Relaxed surfaces of Sb2O3 (Pccn)

Miller indices refer to the conventional cell with roughly a = 4.9 Å, b = 12.4 Å, c = 5.4 Å. A slab's termination, or an adsorbate's site, needn't be the most stable one. Unless it was free, the lattice is the bulk crystal's, which may come from another functional.

A (100) slab (36 O and 24 Sb atoms), relaxed in r2SCAN+rVV10:
60
Lattice="5.3914 0 0 0 12.37 0 0 0 28.5717" pbc="T T F"
Sb 4.385 7.817 7.208
Sb 1.689 10.738 7.208
O 0.66 6.867 7.764
O 3.355 11.688 7.764
O 2.5 9.122 8.016
O 5.196 9.433 8.016
O 3.475 6.925 8.748
O 0.78 11.63 8.748
Sb 1.665 7.645 9.245
Sb 4.361 10.91 9.245
Sb 0.963 1.537 9.505
Sb 3.659 4.648 9.505
O 4.573 0.711 10.065
O 1.877 5.474 10.065
O 0.087 3.043 10.579
O 2.782 3.142 10.579
O 1.911 0.733 11.05
O 4.606 5.452 11.05
Sb 3.646 1.62 11.594
Sb 0.95 4.565 11.594
Sb 4.422 7.79 12.058
Sb 1.726 10.764 12.058
O 0.771 6.903 12.597
O 3.467 11.652 12.597
O 2.593 9.246 13.075
O 5.289 9.309 13.075
O 3.491 6.901 13.585
O 0.796 11.654 13.585
Sb 1.723 7.729 14.13
Sb 4.419 10.826 14.13
Sb 0.973 1.544 14.441
Sb 3.668 4.641 14.441
O 4.596 0.716 14.986
O 1.9 5.469 14.986
O 0.103 3.061 15.496
O 2.798 3.124 15.496
O 1.925 0.718 15.974
O 4.621 5.467 15.974
Sb 3.665 1.606 16.514
Sb 0.969 4.579 16.514
Sb 4.441 7.805 16.978
Sb 1.745 10.75 16.978
O 0.785 6.918 17.522
O 3.481 11.637 17.522
O 2.609 9.228 17.992
O 5.305 9.327 17.992
O 3.515 6.896 18.507
O 0.819 11.659 18.507
Sb 1.732 7.722 19.067
Sb 4.428 10.833 19.067
Sb 1.031 1.46 19.326
Sb 3.726 4.725 19.326
O 4.612 0.74 19.824
O 1.916 5.445 19.824
O 0.195 2.937 20.555
O 2.891 3.248 20.555
O 2.036 0.682 20.807
O 4.732 5.503 20.807
Sb 3.702 1.632 21.364
Sb 1.006 4.553 21.364

A (110) slab (36 O and 24 Sb atoms), relaxed in r2SCAN+rVV10:
60
Lattice="5.3914 0 0 0 13.3001 0 0 0 26.4143" pbc="T T F"
Sb 0.913 5.034 7.195
Sb 4.479 11.684 7.195
O 4.601 4.03 7.382
O 0.79 10.68 7.382
Sb 1.696 1.206 8.228
Sb 3.696 7.856 8.228
O 1.828 3.723 8.365
O 3.563 10.373 8.365
O 0.143 6.278 8.519
O 5.248 12.928 8.519
O 2.809 6.077 8.596
O 2.583 12.727 8.596
O 3.429 1.861 9.12
Sb 3.628 4.235 9.078
O 1.962 8.511 9.12
Sb 1.763 10.885 9.078
O 0.785 1.439 9.992
O 4.607 8.089 9.992
Sb 4.403 0.492 10.174
Sb 0.989 7.142 10.174
Sb 0.968 3.205 11.681
Sb 4.424 9.855 11.681
O 4.597 2.197 11.866
O 0.794 8.847 11.866
O 1.901 1.839 12.795
Sb 3.659 6.013 12.801
O 3.49 8.489 12.795
Sb 1.732 12.663 12.801
O 0.081 4.223 13.207
O 2.79 4.223 13.207
O 2.601 10.873 13.207
O 5.31 10.873 13.207
Sb 3.659 2.432 13.613
O 1.901 6.606 13.62
Sb 1.732 9.082 13.613
O 3.49 13.256 13.62
O 4.597 6.249 14.549
O 0.794 12.899 14.549
Sb 0.968 5.241 14.733
Sb 4.424 11.891 14.733
Sb 0.989 1.303 16.24
Sb 4.403 7.953 16.24
O 4.607 0.356 16.423
O 0.785 7.006 16.423
Sb 3.628 4.21 17.337
O 3.429 6.585 17.294
Sb 1.763 10.86 17.337
O 1.962 13.235 17.294
O 2.809 2.369 17.818
O 2.583 9.019 17.818
O 0.143 2.167 17.896
O 5.248 8.817 17.896
O 1.828 4.722 18.049
O 3.563 11.372 18.049
Sb 3.696 0.589 18.186
Sb 1.696 7.239 18.186
O 4.601 4.415 19.033
O 0.79 11.065 19.033
Sb 0.913 3.411 19.219
Sb 4.479 10.061 19.219

A (120) slab (36 O and 24 Sb atoms), relaxed in r2SCAN+rVV10:
60
Lattice="5.3914 0 0 0 15.7645 0 0 0 27.5803" pbc="T T F"
O 1.043 12.923 7.002
Sb 4.667 13.752 7.155
O 3.727 12.147 7.786
Sb 1.97 12.341 8.641
O 5.238 14.419 8.922
O 4.643 3.089 9.138
Sb 1.707 0.242 9.184
Sb 0.941 4.138 9.252
O 2.539 14.124 9.267
O 1.865 2.524 9.963
O 3.428 0.555 10.228
Sb 3.663 2.84 10.823
O 2.803 4.723 10.838
Sb 4.403 14.688 10.775
O 0.734 0.005 10.897
O 0.134 4.909 10.881
Sb 3.687 6.551 11.022
O 0.771 9.443 10.991
Sb 4.469 10.487 11.137
O 3.553 8.868 11.842
O 1.951 6.894 12.052
Sb 0.982 5.294 12.706
Sb 1.749 9.19 12.675
O 2.613 11.067 12.676
O 4.598 6.265 12.79
O 5.294 11.246 12.761
O 4.571 0.107 12.912
Sb 1.748 12.89 12.915
Sb 0.939 1.099 12.985
O 1.926 15.281 13.631
O 3.465 13.219 13.949
Sb 4.453 11.636 14.595
O 0.82 12.628 14.668
Sb 3.644 15.61 14.666
O 0.097 1.49 14.82
O 0.794 6.47 14.791
O 2.778 1.669 14.904
Sb 3.642 3.545 14.905
Sb 4.409 7.442 14.875
O 3.441 5.841 15.529
O 1.838 3.868 15.739
Sb 0.923 2.249 16.443
O 4.62 3.293 16.589
Sb 1.704 6.185 16.559
O 5.257 7.826 16.7
O 2.589 8.012 16.743
O 4.657 12.731 16.683
Sb 1.729 9.895 16.757
Sb 0.988 13.812 16.806
O 1.963 12.18 17.353
O 3.527 10.212 17.617
Sb 4.451 8.598 18.328
O 2.852 14.376 18.313
O 0.749 9.646 18.443
Sb 3.685 12.493 18.396
O 0.153 14.081 18.659
Sb 3.421 0.394 18.939
O 1.665 0.588 19.794
Sb 0.725 14.748 20.425
O 4.349 15.577 20.578
